Relaxed structures from a DFT study of Zr(NMe2)4 adsorbed on a free monolayer of MoS2, with one top S in 16 missing

They can include metastable forms and reference structures, such as a clean host or a free molecule. Learned potentials proposed many of the starting structures, and made any amorphous part.

A slab (C8H24Mo16N4S31Zr), relaxed in r2SCAN+rVV10 with the first atom held:
84
Lattice="12.6927 0 0 -6.3464 10.9922 0 0 0 27" pbc="T T F"
S 1.587 0.916 5.052
S -3.16 9.177 5.009
S 4.79 0.915 5.056
S 7.949 0.934 5.103
S 11.119 0.937 5.095
S 0.004 3.675 5.089
S 3.189 3.678 5.069
S 6.374 3.674 5.088
S 9.537 3.677 5.101
S -1.593 6.423 5.056
S 1.598 6.434 5.074
S 4.779 6.434 5.074
S 7.973 6.426 5.054
S 0.003 9.2 5.058
S 3.183 9.188 5.088
S 6.373 9.2 5.053
Mo 0.023 1.838 6.643
Mo 3.187 1.818 6.607
Mo 6.355 1.839 6.646
Mo -1.576 4.604 6.646
Mo 1.597 4.596 6.626
Mo 4.781 4.596 6.625
Mo 7.957 4.607 6.644
Mo -3.154 7.397 6.574
Mo -0.012 7.36 6.611
Mo 3.188 7.351 6.631
Mo 6.389 7.36 6.608
Mo -4.695 10.076 6.574
Mo -1.624 10.067 6.577
Mo 1.588 10.094 6.647
Mo 4.783 10.095 6.636
Mo 9.535 1.849 6.657
S 1.648 0.871 8.178
S 4.725 0.866 8.172
S 7.938 0.928 8.211
S 11.135 0.923 8.198
S 0.025 3.681 8.199
S 3.187 3.664 8.158
S 6.358 3.686 8.193
S 9.536 3.691 8.21
S 1.585 6.439 8.172
S 4.793 6.438 8.172
S -1.607 6.498 8.168
S 7.988 6.502 8.165
S -0.072 9.172 8.167
S 3.189 9.173 8.197
S 6.436 9.18 8.154
H -2.895 8.688 9.768
H -4.573 8.88 10.269
H 4.504 4.003 10.579
C -3.541 8.978 10.611
H 2.101 4.659 10.691
H 4.97 10.309 10.719
H 10.654 1.69 10.828
H -1.161 10.312 10.766
H 4.948 2.337 10.952
H -0.807 2.918 11.096
N -3.265 10.319 11.055
N -0.105 0.938 11.218
N 2.926 2.801 11.294
C 4.322 3.171 11.274
C 11.553 1.928 11.414
H -3.374 8.239 11.411
H 6.522 9.845 11.409
Zr 1.962 1.005 11.502
C 2.079 3.952 11.534
C 5.725 10.598 11.465
C -1.912 10.441 11.56
H 1.034 3.65 11.676
H 4.598 0.434 12.012
H 4.664 3.502 12.267
H -1.707 9.693 12.341
H 2.385 4.502 12.436
H 11.242 1.987 12.47
H 5.259 10.514 12.46
H -4.95 9.908 13.524
N 2.083 0.904 13.574
H 2.839 2.809 14.005
C -4.679 10.685 14.245
C 2.496 1.911 14.52
H -3.873 10.277 14.875
H -5.549 10.849 14.901
H 3.321 1.553 15.157
H 1.677 2.201 15.199

A slab (C8H24Mo16N4S31Zr), relaxed in r2SCAN+rVV10 with the first atom held:
84
Lattice="12.6927 0 0 -6.3464 10.9922 0 0 0 27" pbc="T T F"
S 1.587 0.916 5.052
S 11.076 0.923 5.049
S 4.772 6.434 5.048
S 7.897 6.43 5.049
S 3.169 9.205 5.048
S 6.331 9.181 5.004
S 4.747 0.939 5.096
S 7.916 0.942 5.094
S -0.011 3.681 5.068
S 3.167 3.676 5.082
S 6.335 3.682 5.09
S 9.495 3.68 5.083
S -1.603 6.437 5.063
S 1.579 6.435 5.068
S -3.196 9.204 5.051
S -0.014 9.197 5.082
Mo -0.015 1.823 6.604
Mo 3.153 1.842 6.641
Mo 9.509 1.847 6.64
Mo -1.603 4.599 6.62
Mo 1.578 4.599 6.625
Mo 4.752 4.608 6.631
Mo 7.914 4.614 6.638
Mo -3.214 7.365 6.603
Mo -0.012 7.356 6.619
Mo 3.186 7.367 6.602
Mo 6.343 7.403 6.57
Mo -4.822 10.066 6.572
Mo -1.612 10.098 6.64
Mo 1.585 10.101 6.637
Mo 4.792 10.077 6.568
Mo 6.332 1.855 6.651
S 4.785 6.497 8.149
S 1.525 0.865 8.161
S 4.737 0.932 8.205
S 7.928 0.934 8.204
S 11.134 0.874 8.161
S -0.014 3.667 8.165
S 3.156 3.689 8.19
S 6.33 3.703 8.193
S 9.511 3.695 8.193
S -1.615 6.441 8.152
S 1.589 6.446 8.166
S 7.889 6.505 8.174
S -3.27 9.173 8.166
S -0.011 9.177 8.187
S 3.24 9.181 8.158
H 5.951 9.628 9.755
H 5.298 8.083 10.292
H -0.689 7.432 10.576
C 5.902 8.934 10.609
H 5.011 4.644 10.728
H -1.325 5.024 10.69
H -4.452 10.347 10.713
H 6.732 2.898 10.835
H -1.911 8.651 10.946
H 8.419 3.357 11.046
N 7.213 8.515 11.029
N 7.053 4.951 11.206
N -2.525 6.668 11.281
C -1.504 7.69 11.268
C 7.406 3.562 11.397
H 5.379 6.223 11.415
H 5.362 9.457 11.415
C 5.642 5.158 11.469
C -1.956 5.359 11.527
Zr 8.129 6.718 11.481
C -4.696 9.632 11.514
H 9.951 4.606 11.662
H -3.748 9.29 11.946
H -1.051 7.819 12.264
H -5.227 10.182 12.305
H -1.335 5.347 12.435
H 7.338 3.267 12.457
H 5.35 4.795 12.466
H 6.028 7.29 13.491
N 8.093 6.891 13.553
H -2.575 6.59 13.996
C 6.834 7.147 14.216
C -3.526 6.754 14.505
H 6.883 8.059 14.832
H 6.539 6.323 14.884
H -3.422 7.657 15.128
H 9.002 5.911 15.196

A slab (C8H24Mo16N4S31Zr), relaxed in r2SCAN+rVV10 with the first atom held:
84
Lattice="12.6927 0 0 -6.3464 10.9922 0 0 0 27" pbc="T T F"
S 1.587 0.916 5.052
S -3.155 9.179 5.009
S 4.79 0.916 5.055
S 7.947 0.937 5.097
S 11.116 0.935 5.097
S 0.002 3.681 5.089
S 3.187 3.68 5.077
S 6.368 3.68 5.094
S 9.531 3.686 5.1
S -1.596 6.432 5.059
S 1.595 6.436 5.082
S 4.773 6.432 5.083
S 7.966 6.427 5.059
S 0.005 9.201 5.06
S 3.186 9.189 5.094
S 6.366 9.199 5.056
Mo 0.017 1.843 6.64
Mo 3.191 1.82 6.609
Mo 6.352 1.842 6.644
Mo -1.581 4.612 6.646
Mo 1.595 4.597 6.632
Mo 4.776 4.596 6.638
Mo 7.951 4.609 6.649
Mo -3.166 7.403 6.576
Mo -0.014 7.365 6.617
Mo 3.185 7.352 6.639
Mo 6.384 7.362 6.615
Mo -4.7 10.062 6.571
Mo -1.618 10.073 6.578
Mo 1.589 10.098 6.647
Mo 4.785 10.096 6.646
Mo 9.534 1.854 6.652
S 1.641 0.867 8.153
S 4.73 0.868 8.177
S 7.936 0.938 8.196
S 11.128 0.932 8.206
S 0.018 3.685 8.197
S 3.182 3.656 8.169
S 6.353 3.682 8.205
S 9.534 3.693 8.209
S 1.581 6.439 8.18
S 4.789 6.441 8.181
S -1.616 6.507 8.169
S 7.981 6.505 8.171
S -0.069 9.181 8.174
S 3.187 9.175 8.2
S 6.444 9.176 8.168
H -3.346 8.701 9.787
H -4.069 10.239 10.252
H 8.887 0.021 10.611
C -3.464 9.41 10.623
H 8.237 2.43 10.739
H 1.874 2.687 10.656
H 3.564 4.476 10.8
H -1.101 8.068 10.858
H 1.318 9.789 10.96
N -2.192 9.872 11.112
N 3.895 2.44 11.25
H 5.238 4.056 11.15
N 7.047 0.773 11.319
C 1.724 10.745 11.296
H 2.246 1.127 11.384
C 2.479 2.199 11.437
C 4.205 3.84 11.428
H -4.039 8.889 11.405
Zr 5.013 0.705 11.553
C 7.609 2.084 11.574
C -1.402 8.779 11.643
H 6.818 2.83 11.715
H -0.486 9.149 12.118
H 2.175 10.605 12.29
H 2.121 2.569 12.41
H -1.955 8.218 12.411
H 8.229 2.09 12.483
H 4.051 4.159 12.472
H 2.929 0.405 13.606
N 5.025 0.593 13.626
H 7.079 0.676 14.02
C 3.761 0.46 14.314
C 6.13 0.597 14.551
H -2.619 10.536 14.925
H 3.564 1.307 14.99
H -0.19 10.666 15.154
H 6.069 1.435 15.264

A slab (C8H24Mo16N4S31Zr), relaxed in r2SCAN+rVV10 with the first atom held:
84
Lattice="12.6927 0 0 -6.3464 10.9922 0 0 0 27" pbc="T T F"
S 1.587 0.916 5.052
S 4.774 6.435 5.048
S 3.17 9.207 5.049
S 6.333 9.182 5.004
S 4.749 0.942 5.098
S 7.918 0.944 5.096
S 11.077 0.924 5.051
S -0.01 3.682 5.069
S 3.169 3.678 5.083
S 6.337 3.684 5.093
S 9.496 3.682 5.085
S -1.602 6.438 5.064
S 1.581 6.437 5.068
S 7.899 6.432 5.05
S -3.194 9.206 5.052
S -0.012 9.199 5.083
Mo -0.013 1.824 6.605
Mo 3.154 1.844 6.642
Mo 9.511 1.848 6.642
Mo -1.602 4.6 6.622
Mo 1.58 4.601 6.626
Mo 4.753 4.611 6.633
Mo 7.916 4.617 6.641
Mo -3.212 7.367 6.604
Mo -0.01 7.357 6.62
Mo 3.188 7.369 6.603
Mo 6.344 7.405 6.57
Mo -4.821 10.067 6.572
Mo -1.61 10.1 6.64
Mo 1.587 10.103 6.639
Mo 4.795 10.078 6.569
Mo 6.334 1.857 6.654
S 4.787 6.503 8.15
S 1.527 0.867 8.162
S 4.737 0.934 8.206
S 7.929 0.936 8.206
S 11.136 0.875 8.162
S -0.012 3.668 8.166
S 3.157 3.691 8.192
S 6.332 3.706 8.195
S 9.513 3.696 8.196
S -1.614 6.442 8.152
S 1.591 6.448 8.167
S 7.891 6.509 8.175
S -3.268 9.175 8.167
S -0.01 9.178 8.188
S 3.244 9.182 8.16
H 6.142 9.723 9.757
H 5.44 8.18 10.229
H -0.641 7.368 10.549
C 6.045 9.013 10.592
H 5.007 4.745 10.683
H -1.306 4.968 10.712
H 6.696 2.961 10.849
H -4.279 10.363 10.779
H -1.85 8.607 10.892
N 7.329 8.559 11.058
H 8.372 3.386 11.175
C -1.452 7.65 11.236
N 7.031 5.005 11.258
N -2.483 6.639 11.275
H 5.381 6.319 11.381
H 5.479 9.528 11.385
C 7.342 3.608 11.459
C 5.615 5.249 11.45
C -1.928 5.328 11.545
Zr 8.178 6.728 11.515
C -4.566 9.654 11.571
H 9.969 4.589 11.7
H -3.643 9.286 12.033
H -0.993 7.798 12.226
H -5.108 10.218 12.345
H 5.266 4.895 12.433
H 7.2 3.309 12.51
H -1.305 5.331 12.451
N 8.222 6.876 13.586
H 6.119 6.975 13.608
H -2.408 6.873 13.94
C 6.968 6.972 14.299
C -3.348 6.935 14.489
H 6.909 7.9 14.89
H 6.822 6.133 14.997
H -3.342 7.874 15.066
H -3.367 6.114 15.223

A slab (Mo16S31), relaxed in r2SCAN+rVV10 with the first atom held:
47
Lattice="12.6927 0 0 -6.3464 10.9922 0 0 0 20" pbc="T T F"
S 1.587 0.916 5.052
S -3.157 9.178 5.002
S 4.792 0.916 5.052
S 7.952 0.936 5.1
S 11.118 0.936 5.1
S 0.006 3.676 5.09
S 3.189 3.679 5.075
S 6.372 3.676 5.09
S 9.535 3.678 5.1
S -1.594 6.425 5.051
S 1.6 6.431 5.075
S 4.778 6.431 5.075
S 7.972 6.425 5.051
S 0.008 9.201 5.052
S 3.189 9.19 5.089
S 6.37 9.201 5.051
Mo 0.021 1.839 6.644
Mo 3.189 1.819 6.606
Mo 6.357 1.839 6.644
Mo -1.577 4.608 6.644
Mo 1.598 4.595 6.632
Mo 4.78 4.595 6.631
Mo 7.956 4.608 6.644
Mo -3.157 7.401 6.569
Mo -0.011 7.362 6.606
Mo 3.189 7.351 6.631
Mo 6.389 7.362 6.606
Mo -4.696 10.066 6.569
Mo -1.619 10.067 6.569
Mo 1.59 10.095 6.644
Mo 4.787 10.095 6.643
Mo 9.535 1.85 6.659
S 1.649 0.863 8.161
S 4.73 0.863 8.162
S 7.938 0.928 8.208
S 11.133 0.928 8.208
S 0.02 3.684 8.196
S 3.189 3.66 8.171
S 6.358 3.684 8.196
S 9.535 3.694 8.208
S 1.583 6.441 8.171
S 4.795 6.441 8.171
S -1.609 6.506 8.161
S 7.987 6.506 8.161
S -0.069 9.174 8.161
S 3.189 9.173 8.196
S 6.447 9.174 8.161
